Relaxed structures from a DFT study of Au on Cu's site at the coherent twin boundary on (111) in Cu (Fm-3m)

They can include metastable forms and reference structures, such as a clean host or a free molecule. Learned potentials proposed many of the starting structures, and made any amorphous part.

A guest at one site (AuCu191), relaxed in r2SCAN:
192
Lattice="7.5852 -4.3793 0 0 8.7586 0 0 0 33.0426" pbc="T T T"
Cu 5.058 -2.92 2.072
Cu 1.296 -0.748 2.123
Cu 3.803 -0.736 2.074
Cu 6.321 -0.718 2.074
Cu 0 1.496 2.123
Cu 2.527 1.459 2.072
Cu 5.047 1.454 2.074
Cu 3.782 3.644 2.074
Cu 6.29 3.631 2.123
Cu 1.264 3.661 2.074
Cu 0 5.841 2.072
Cu 2.538 5.833 2.074
Cu 2.538 -1.465 4.15
Cu 5.063 -1.461 4.137
Cu 3.789 0.725 4.137
Cu 6.319 0.735 4.137
Cu 0 2.931 4.15
Cu 2.523 2.918 4.137
Cu 5.047 2.914 4.15
Cu 1.266 5.115 4.137
Cu 3.796 5.105 4.137
Cu 6.319 -3.649 4.153
Cu 1.266 0.731 4.153
Cu 0 7.297 4.153
Cu 3.797 -2.192 6.202
Cu 6.322 -2.188 6.207
Cu 0 0 6.21
Cu 2.529 -0.002 6.207
Cu 5.057 0 6.198
Cu 1.263 2.191 6.207
Cu 3.789 2.187 6.202
Cu 6.319 2.19 6.207
Cu 0 4.384 6.202
Cu 2.528 4.379 6.198
Cu 5.056 4.378 6.207
Cu 1.266 6.569 6.207
Cu 5.057 -2.92 8.27
Cu 1.265 -0.73 8.272
Cu 3.794 -0.73 8.268
Cu 6.321 -0.729 8.268
Cu 0 1.46 8.272
Cu 2.528 1.459 8.27
Cu 5.056 1.459 8.268
Cu 3.791 3.649 8.268
Cu 6.321 3.649 8.272
Cu 1.264 3.651 8.268
Cu 0 5.84 8.27
Cu 2.53 5.838 8.268
Cu 3.792 -2.189 10.334
Cu 6.321 -2.189 10.335
Cu 0 0 10.336
Cu 2.529 0 10.335
Cu 5.057 0 10.335
Cu 1.265 2.19 10.335
Cu 3.793 2.19 10.334
Cu 6.321 2.189 10.335
Cu 0 4.379 10.334
Cu 2.528 4.379 10.335
Cu 5.056 4.379 10.335
Cu 1.264 6.568 10.335
Cu 6.321 -3.649 12.395
Cu 2.528 -1.46 12.395
Cu 5.056 -1.46 12.395
Cu 1.264 0.73 12.395
Cu 3.793 0.73 12.395
Cu 6.321 0.73 12.395
Cu 0 2.919 12.395
Cu 2.529 2.92 12.395
Cu 5.057 2.92 12.395
Cu 1.264 5.109 12.395
Cu 3.792 5.109 12.395
Cu 0 7.299 12.395
Cu 5.057 -2.919 14.455
Cu 1.264 -0.73 14.455
Cu 3.792 -0.73 14.455
Cu 6.321 -0.73 14.455
Cu 0 1.46 14.455
Cu 2.528 1.46 14.455
Cu 5.057 1.46 14.455
Cu 1.264 3.649 14.455
Cu 3.793 3.65 14.455
Cu 6.321 3.649 14.455
Cu 0 5.839 14.455
Cu 2.528 5.839 14.455
Cu 3.793 -2.19 16.516
Cu 6.321 -2.19 16.516
Cu 0 0 16.516
Cu 2.528 0 16.516
Cu 5.057 0 16.516
Cu 1.264 2.19 16.516
Cu 3.793 2.19 16.516
Cu 6.321 2.19 16.516
Cu 0 4.379 16.516
Cu 2.528 4.379 16.516
Cu 5.057 4.379 16.516
Cu 1.264 6.569 16.516
Cu 6.321 -3.649 18.576
Cu 2.528 -1.46 18.576
Cu 5.057 -1.46 18.576
Cu 1.264 0.73 18.576
Cu 3.792 0.73 18.576
Cu 6.321 0.73 18.576
Cu 0 2.92 18.576
Cu 2.528 2.92 18.576
Cu 5.057 2.919 18.576
Cu 1.264 5.109 18.576
Cu 3.793 5.109 18.576
Cu 0 7.299 18.576
Cu 5.057 -2.92 20.637
Cu 1.264 -0.73 20.637
Cu 3.793 -0.73 20.637
Cu 6.321 -0.73 20.637
Cu 0 1.46 20.637
Cu 2.528 1.46 20.637
Cu 5.056 1.46 20.637
Cu 1.264 3.65 20.637
Cu 3.792 3.649 20.637
Cu 6.321 3.649 20.637
Cu 0 5.839 20.637
Cu 2.529 5.839 20.637
Cu 3.793 -2.19 22.697
Cu 6.321 -2.189 22.696
Cu 0 0 22.695
Cu 2.529 0 22.696
Cu 5.057 0 22.697
Cu 1.264 2.19 22.696
Cu 3.792 2.189 22.697
Cu 6.321 2.189 22.696
Cu 0 4.38 22.697
Cu 2.528 4.379 22.697
Cu 5.056 4.379 22.696
Cu 1.265 6.568 22.696
Cu 6.321 -3.649 24.759
Cu 2.528 -1.459 24.761
Cu 5.056 -1.459 24.763
Cu 1.265 0.73 24.759
Cu 3.794 0.73 24.763
Cu 6.321 0.729 24.763
Cu 0 2.919 24.761
Cu 2.53 2.92 24.763
Cu 5.057 2.92 24.761
Cu 1.264 5.108 24.763
Cu 3.791 5.11 24.763
Cu 0 7.298 24.759
Cu 3.789 -2.187 26.83
Cu 6.319 -2.19 26.825
Cu 0 0 26.821
Cu 2.529 0.002 26.825
Cu 5.057 0 26.833
Cu 1.266 2.189 26.825
Cu 3.797 2.192 26.83
Cu 6.322 2.188 26.825
Cu 0 4.375 26.83
Cu 2.528 4.379 26.833
Cu 5.056 4.381 26.825
Cu 1.263 6.567 26.825
Cu 5.047 -2.914 28.882
Cu 1.266 -0.731 28.878
Cu 3.789 -0.725 28.894
Cu 6.319 -0.735 28.894
Cu 0 1.462 28.878
Cu 2.538 1.465 28.882
Cu 5.063 1.461 28.894
Cu 1.266 3.644 28.894
Cu 6.319 3.649 28.878
Cu 3.796 3.654 28.894
Cu 0 5.828 28.882
Cu 2.523 5.84 28.894
Cu 6.29 -3.631 30.909
Cu 1.296 0.748 30.909
Cu 0 7.263 30.909
Cu 2.527 -1.459 30.96
Cu 5.047 -1.454 30.958
Cu 3.803 0.736 30.958
Cu 6.321 0.718 30.958
Cu 0 2.918 30.96
Cu 2.538 2.925 30.958
Cu 5.058 2.92 30.96
Cu 1.264 5.097 30.958
Cu 3.782 5.115 30.958
Cu 3.793 -2.19 33.037
Cu 6.291 -2.138 33.037
Au 0 0 33.037
Cu 2.588 0 33.037
Cu 5.057 0 33.037
Cu 6.291 2.138 33.037
Cu 1.294 2.241 33.037
Cu 3.793 2.19 33.037
Cu 0 4.379 33.037
Cu 2.528 4.379 33.037
Cu 4.998 4.379 33.037
Cu 1.294 6.518 33.037
